Relaxed structures: P-3m1 SnS2(0001) on Fm-3m ZrO2(111)

7 cells of SnS2(0001) on 7 of ZrO2(111), with [5-1-40] along [2-31]; the film is strained by −1.9% and −1.9% in the plane and +1.9% along its normal. The learned potential PET-MAD placed the film on the substrate, for up to three pairs of terminations. DFT then relaxed up to 6 Å on each side of the interface, with the rest of the substrate held and the rest of the film rigid, and the same atoms of each slab alone.

The interface (98 O, 56 S, 28 Sn and 49 Zr atoms), relaxed in r2SCAN+rVV10:
231
Lattice="-1.7963 9.3339 0 -7.1852 -6.2226 0 0 0 56" pbc="T T F"
O -7.182 -4.148 6.503
O -5.386 -1.037 6.503
O -1.793 -1.037 6.503
O -7.182 2.074 6.503
O -3.59 2.074 6.503
O -5.386 5.186 6.503
O -1.793 5.186 6.503
Zr -5.391 -3.12 7.297
Zr -7.187 -0.008 7.297
Zr -3.594 -0.008 7.297
Zr -5.391 3.103 7.297
Zr -1.798 3.103 7.297
Zr -3.594 6.214 7.297
Zr -1.798 9.326 7.297
O -7.183 -2.076 8.037
O -3.591 -2.076 8.037
O -5.387 1.035 8.037
O -1.794 1.035 8.037
O -7.183 4.146 8.037
O -3.591 4.146 8.037
O -1.794 7.258 8.037
O -5.388 -3.113 9.444
O -7.184 -0.002 9.444
O -3.592 -0.002 9.444
O -5.388 3.109 9.444
O -1.796 3.109 9.444
O -3.592 6.221 9.444
O -1.796 9.332 9.444
Zr -7.19 -2.076 10.19
Zr -3.597 -2.076 10.19
Zr -5.393 1.035 10.19
Zr -1.801 1.035 10.19
Zr -7.19 4.146 10.19
Zr -3.597 4.146 10.19
Zr -1.801 7.257 10.19
O -7.184 -4.15 10.919
O -5.388 -1.039 10.919
O -1.796 -1.039 10.919
O -7.184 2.073 10.919
O -3.592 2.072 10.919
O -5.388 5.184 10.919
O -1.796 5.184 10.919
O -7.185 -2.074 12.389
O -3.593 -2.074 12.389
O -5.389 1.037 12.389
O -1.796 1.037 12.389
O -7.185 4.148 12.389
O -3.593 4.148 12.389
O -1.796 7.26 12.389
Zr -7.185 -4.148 13.122
Zr -5.389 -1.037 13.122
Zr -1.796 -1.037 13.122
Zr -7.185 2.074 13.122
Zr -3.593 2.074 13.122
Zr -5.389 5.186 13.122
Zr -1.796 5.186 13.122
O -5.389 -3.111 13.856
O -7.185 0 13.856
O -3.593 0 13.856
O 0 0 13.856
O -5.389 3.111 13.856
O -1.796 3.111 13.856
O -3.593 6.223 13.856
O -7.185 -4.148 15.322
O -5.389 -1.037 15.322
O -1.796 -1.037 15.322
O -7.185 2.074 15.322
O -3.593 2.074 15.322
O -5.389 5.186 15.322
O -1.796 5.186 15.322
Zr -5.389 -3.111 16.056
Zr -7.185 0 16.056
Zr -3.593 0 16.056
Zr 0 0 16.056
Zr -5.389 3.111 16.056
Zr -1.796 3.111 16.056
Zr -3.593 6.223 16.056
O -7.185 -2.074 16.789
O -3.593 -2.074 16.789
O -5.389 1.037 16.789
O -1.796 1.037 16.789
O -7.185 4.148 16.789
O -3.593 4.148 16.789
O -1.796 7.26 16.789
O -5.389 -3.111 18.256
O -7.185 0 18.256
O -3.593 0 18.256
O 0 0 18.256
O -5.389 3.111 18.256
O -1.796 3.111 18.256
O -3.593 6.223 18.256
Zr -7.185 -2.074 18.989
Zr -3.593 -2.074 18.989
Zr -5.389 1.037 18.989
Zr -1.796 1.037 18.989
Zr -7.185 4.148 18.989
Zr -3.593 4.148 18.989
Zr -1.796 7.26 18.989
O -7.185 -4.148 19.722
O -5.389 -1.037 19.722
O -1.796 -1.037 19.722
O -7.185 2.074 19.722
O -3.593 2.074 19.722
O -5.389 5.186 19.722
O -1.796 5.186 19.722
O -7.185 -2.074 21.198
O -3.594 -2.076 21.197
O -5.385 1.039 21.197
O -1.8 1.04 21.197
O -3.592 4.148 21.199
O -7.185 4.154 21.197
O -1.796 7.258 21.193
Zr -7.182 -4.147 21.93
Zr -5.389 -1.038 21.938
Zr -1.798 -1.036 21.923
Zr -7.186 2.074 21.921
Zr -3.594 2.073 21.927
Zr -5.391 5.19 21.932
Zr -1.794 5.187 21.926
O -5.392 -3.108 22.68
O -7.18 0.008 22.666
O -3.591 -0.007 22.671
O -0.004 -0.003 22.657
O -5.394 3.114 22.666
O -1.795 3.114 22.67
O -3.589 6.223 22.667
O -7.187 -4.163 24.076
O -5.393 -1.03 24.088
O -1.791 -1.041 24.073
O -7.196 2.084 24.07
O -3.599 2.07 24.072
O -5.385 5.192 24.078
O -1.782 5.194 24.072
Zr -5.391 -3.112 24.834
Zr -7.186 0.013 24.812
Zr -3.585 -0.003 24.813
Zr -0.003 -0.002 24.798
Zr -5.396 3.109 24.797
Zr -1.794 3.116 24.799
Zr -3.588 6.223 24.804
O -7.184 -2.096 25.59
O -3.587 -2.067 25.594
O -1.813 1.022 25.582
O -5.412 1.062 25.585
O -7.18 4.157 25.593
O -3.571 4.154 25.562
O -1.788 7.261 25.596
S -5.044 -3.127 28.467
S -7.872 -0.885 28.478
S -4.499 0.433 28.49
S -1.187 1.79 28.497
S -7.344 2.647 28.477
S -4.023 3.977 28.52
S -3.498 7.545 28.473
Sn -7.09 -2.821 29.963
Sn -3.751 -1.491 29.954
Sn -0.415 -0.158 29.968
Sn -6.582 0.731 29.966
Sn -3.239 2.063 30.009
Sn -6.069 4.283 29.978
Sn -2.731 5.627 29.984
S -5.807 -1.195 31.447
S -6.32 -4.751 31.458
S -2.458 0.129 31.465
S -5.308 2.349 31.473
S -1.951 3.709 31.472
S -4.792 5.926 31.459
S -1.449 7.258 31.464
S -5.041 -3.115 34.527
S -7.864 -0.892 34.527
S -4.528 0.441 34.527
S -1.192 1.774 34.527
S -7.351 2.663 34.527
S -4.015 3.997 34.527
S -3.502 7.552 34.527
Sn -7.096 -2.817 36.017
Sn -3.76 -1.483 36.017
Sn -0.424 -0.15 36.017
Sn -6.582 0.739 36.017
Sn -3.246 2.073 36.017
Sn -6.069 4.295 36.017
Sn -2.733 5.628 36.017
S -6.328 -4.742 37.507
S -5.815 -1.186 37.507
S -2.479 0.147 37.507
S -5.301 2.369 37.507
S -1.965 3.703 37.507
S -4.788 5.925 37.507
S -1.452 7.258 37.507
S -5.041 -3.115 40.568
S -7.864 -0.892 40.568
S -4.528 0.441 40.568
S -1.192 1.774 40.568
S -7.351 2.663 40.568
S -4.015 3.997 40.568
S -3.502 7.552 40.568
Sn -7.096 -2.817 42.058
Sn -3.76 -1.483 42.058
Sn -0.424 -0.15 42.058
Sn -6.582 0.739 42.058
Sn -3.246 2.073 42.058
Sn -6.069 4.295 42.058
Sn -2.733 5.628 42.058
S -6.328 -4.742 43.548
S -5.815 -1.186 43.548
S -2.479 0.147 43.548
S -5.301 2.369 43.548
S -1.965 3.703 43.548
S -4.788 5.925 43.548
S -1.452 7.258 43.548
S -5.038 -3.106 46.583
S -7.86 -0.883 46.583
S -4.524 0.45 46.583
S -1.188 1.783 46.583
S -7.347 2.672 46.583
S -4.011 4.006 46.583
S -3.498 7.561 46.583
Sn -7.089 -2.808 48.072
Sn -3.753 -1.474 48.072
Sn -0.417 -0.141 48.072
Sn -6.576 0.748 48.072
Sn -3.24 2.082 48.072
Sn -6.063 4.304 48.072
Sn -2.727 5.637 48.072
S -6.321 -4.734 49.562
S -5.808 -1.178 49.562
S -2.472 0.156 49.562
S -5.295 2.378 49.562
S -1.959 3.711 49.562
S -4.781 5.934 49.562
S -1.445 7.267 49.562

The strained slab of P-3m1 SnS2(0001) alone (56 S and 28 Sn atoms), relaxed in r2SCAN+rVV10:
84
Lattice="-1.7963 9.3339 0 -7.1852 -6.2226 0 0 0 34.56" pbc="T T F"
S -5.031 -3.108 6.757
S -7.854 -0.886 6.757
S -4.518 0.447 6.755
S -1.181 1.781 6.756
S -7.341 2.671 6.758
S -4.005 4.003 6.757
S -3.49 7.559 6.759
Sn -7.083 -2.812 8.245
Sn -3.748 -1.478 8.246
Sn -0.41 -0.143 8.246
Sn -6.569 0.745 8.246
Sn -3.233 2.078 8.245
Sn -6.057 4.3 8.246
Sn -2.72 5.633 8.246
S -6.314 -4.737 9.736
S -5.801 -1.182 9.735
S -2.465 0.152 9.736
S -5.286 2.373 9.737
S -1.951 3.706 9.736
S -4.775 5.929 9.736
S -1.438 7.263 9.734
S -5.035 -3.108 12.769
S -7.858 -0.886 12.769
S -4.522 0.448 12.769
S -1.186 1.781 12.769
S -7.345 2.67 12.769
S -4.009 4.003 12.769
S -3.495 7.559 12.769
Sn -7.089 -2.81 14.26
Sn -3.753 -1.476 14.26
Sn -0.417 -0.143 14.26
Sn -6.576 0.746 14.26
Sn -3.24 2.079 14.26
Sn -6.063 4.302 14.26
Sn -2.727 5.635 14.26
S -6.322 -4.735 15.75
S -5.808 -1.18 15.75
S -2.473 0.154 15.75
S -5.295 2.376 15.75
S -1.959 3.71 15.75
S -4.782 5.932 15.75
S -1.446 7.265 15.75
S -5.035 -3.108 18.81
S -7.858 -0.886 18.81
S -4.522 0.448 18.81
S -1.186 1.781 18.81
S -7.345 2.67 18.81
S -4.009 4.003 18.81
S -3.495 7.559 18.81
Sn -7.089 -2.81 20.301
Sn -3.753 -1.476 20.301
Sn -0.417 -0.143 20.301
Sn -6.576 0.746 20.301
Sn -3.24 2.079 20.301
Sn -6.063 4.302 20.301
Sn -2.727 5.635 20.301
S -6.322 -4.735 21.79
S -5.808 -1.18 21.79
S -2.473 0.154 21.79
S -5.295 2.376 21.79
S -1.959 3.71 21.79
S -4.782 5.932 21.79
S -1.446 7.265 21.79
S -5.031 -3.099 24.826
S -7.854 -0.877 24.826
S -4.518 0.457 24.826
S -1.182 1.79 24.826
S -7.341 2.679 24.826
S -4.005 4.013 24.826
S -3.492 7.568 24.826
Sn -7.083 -2.801 26.314
Sn -3.747 -1.468 26.314
Sn -0.411 -0.134 26.314
Sn -6.57 0.755 26.314
Sn -3.234 2.088 26.314
Sn -6.057 4.311 26.314
Sn -2.72 5.644 26.314
S -6.315 -4.727 27.805
S -5.802 -1.171 27.805
S -2.466 0.162 27.805
S -5.288 2.385 27.805
S -1.952 3.718 27.805
S -4.775 5.94 27.805
S -1.439 7.274 27.805
